Relaxed surfaces of Nb2TcRhAs2 (P21/m)

Miller indices refer to the conventional cell with roughly a = 6.5 Å, b = 3.9 Å, c = 7.4 Å, beta = 90.3°. A slab's termination, or an adsorbate's site, needn't be the most stable one. Unless it was free, the lattice is the bulk crystal's, which may come from another functional.

A (10-1) slab with N added as an adsorbate (16 As, 1 N, 16 Nb, 8 Rh and 8 Tc atoms), relaxed in RPBE with the first 28 atoms held:
49
Lattice="7.8367 0 0 0 10.0231 0 0 0 23.226" pbc="T T F"
As 0.98 5.827 5.768
As 4.898 5.827 5.768
Nb 2.939 4.01 6.559
Nb 6.857 4.01 6.559
Nb 0.98 8.309 6.865
Nb 4.898 8.309 6.865
Rh 2.939 0.889 7.078
Rh 6.857 0.889 7.078
As 0.98 2.259 7.074
As 4.898 2.259 7.074
Tc 2.939 6.641 7.371
Tc 6.857 6.641 7.371
Tc 0.98 4.659 8.217
Tc 4.898 4.659 8.217
As 2.939 8.961 8.571
As 6.857 8.961 8.571
Rh 0.98 0.427 9.027
Rh 4.898 0.427 9.027
Nb 2.939 2.693 9.353
Nb 6.857 2.693 9.353
Nb 0.98 7.432 9.575
Nb 4.898 7.432 9.575
As 2.939 5.406 9.661
As 6.857 5.406 9.661
As 0.98 1.706 11.065
As 4.898 1.706 11.065
Nb 2.939 9.704 11.151
Nb 6.857 9.704 11.151
Nb 0.979 4.414 11.426
Nb 4.899 4.402 11.411
Rh 2.961 6.695 11.744
Rh 6.834 6.695 11.744
As 0.98 8.124 12.027
As 4.898 8.234 12.354
Tc 2.934 2.357 12.498
Tc 6.862 2.358 12.498
Tc 0.98 0.391 13.228
Tc 4.898 0.503 13.287
As 2.967 4.758 13.637
As 6.827 4.757 13.64
Rh 0.979 6.148 13.652
Rh 4.898 6.213 13.677
Nb 0.98 3.008 14.164
Nb 4.897 3.03 14.196
Nb 2.517 8.432 14.177
Nb 7.279 8.432 14.176
As 2.925 1.105 14.844
As 6.871 1.106 14.844
N 0.979 7.841 15.231

A (10-1) slab with N added as an adsorbate (16 As, 1 N, 16 Nb, 8 Rh and 8 Tc atoms), relaxed in RPBE with the first 28 atoms held:
49
Lattice="7.8367 0 0 0 10.0231 0 0 0 23.226" pbc="T T F"
As 0.98 5.827 5.768
As 4.898 5.827 5.768
Nb 2.939 4.01 6.559
Nb 6.857 4.01 6.559
Nb 0.98 8.309 6.865
Nb 4.898 8.309 6.865
Rh 2.939 0.889 7.078
Rh 6.857 0.889 7.078
As 0.98 2.259 7.074
As 4.898 2.259 7.074
Tc 2.939 6.641 7.371
Tc 6.857 6.641 7.371
Tc 0.98 4.659 8.217
Tc 4.898 4.659 8.217
As 2.939 8.961 8.571
As 6.857 8.961 8.571
Rh 0.98 0.427 9.027
Rh 4.898 0.427 9.027
Nb 2.939 2.693 9.353
Nb 6.857 2.693 9.353
Nb 0.98 7.432 9.575
Nb 4.898 7.432 9.575
As 2.939 5.406 9.661
As 6.857 5.406 9.661
As 0.98 1.706 11.065
As 4.898 1.706 11.065
Nb 2.939 9.704 11.151
Nb 6.857 9.704 11.151
Nb 0.98 4.405 11.381
Nb 4.898 4.413 11.393
Rh 2.971 6.683 11.706
Rh 6.825 6.683 11.706
As 0.98 8.136 12.049
As 4.898 8.204 12.191
Tc 2.928 2.401 12.495
Tc 6.868 2.401 12.495
Tc 4.898 0.439 13.328
Tc 0.98 0.44 13.389
As 2.947 4.823 13.65
As 6.849 4.823 13.65
Rh 0.98 6.192 13.589
Rh 4.898 6.255 13.681
Nb 2.869 8.657 14.017
Nb 6.927 8.657 14.017
Nb 0.98 3.03 14.185
Nb 4.898 3.102 14.152
N 0.98 8.792 14.722
As 3.009 1.258 14.912
As 6.787 1.258 14.912

A (10-1) slab (16 As, 16 Nb, 8 Rh and 8 Tc atoms), relaxed in RPBE with the first 28 atoms held:
48
Lattice="7.8367 0 0 0 10.0231 0 0 0 23.226" pbc="T T F"
As 0.98 5.827 5.768
As 4.898 5.827 5.768
Nb 2.939 4.01 6.559
Nb 6.857 4.01 6.559
Nb 0.98 8.309 6.865
Nb 4.898 8.309 6.865
Rh 2.939 0.889 7.078
Rh 6.857 0.889 7.078
As 0.98 2.259 7.074
As 4.898 2.259 7.074
Tc 2.939 6.641 7.371
Tc 6.857 6.641 7.371
Tc 0.98 4.659 8.217
Tc 4.898 4.659 8.217
As 2.939 8.961 8.571
As 6.857 8.961 8.571
Rh 0.98 0.427 9.027
Rh 4.898 0.427 9.027
Nb 2.939 2.693 9.353
Nb 6.857 2.693 9.353
Nb 0.98 7.432 9.575
Nb 4.898 7.432 9.575
As 2.939 5.406 9.661
As 6.857 5.406 9.661
As 0.98 1.706 11.065
As 4.898 1.706 11.065
Nb 2.939 9.704 11.151
Nb 6.857 9.704 11.151
Nb 0.979 4.42 11.372
Nb 4.898 4.42 11.372
Rh 2.939 6.683 11.702
Rh 6.857 6.683 11.702
As 0.98 8.172 12.151
As 4.898 8.172 12.152
Tc 2.939 2.456 12.506
Tc 6.857 2.456 12.506
Tc 0.98 0.468 13.352
Tc 4.898 0.468 13.353
As 2.938 4.854 13.655
As 6.857 4.854 13.655
Rh 0.98 6.224 13.651
Rh 4.898 6.223 13.651
Nb 2.938 8.824 13.858
Nb 6.857 8.824 13.858
Nb 0.98 3.099 14.161
Nb 4.898 3.098 14.16
As 2.939 1.283 14.954
As 6.857 1.283 14.954
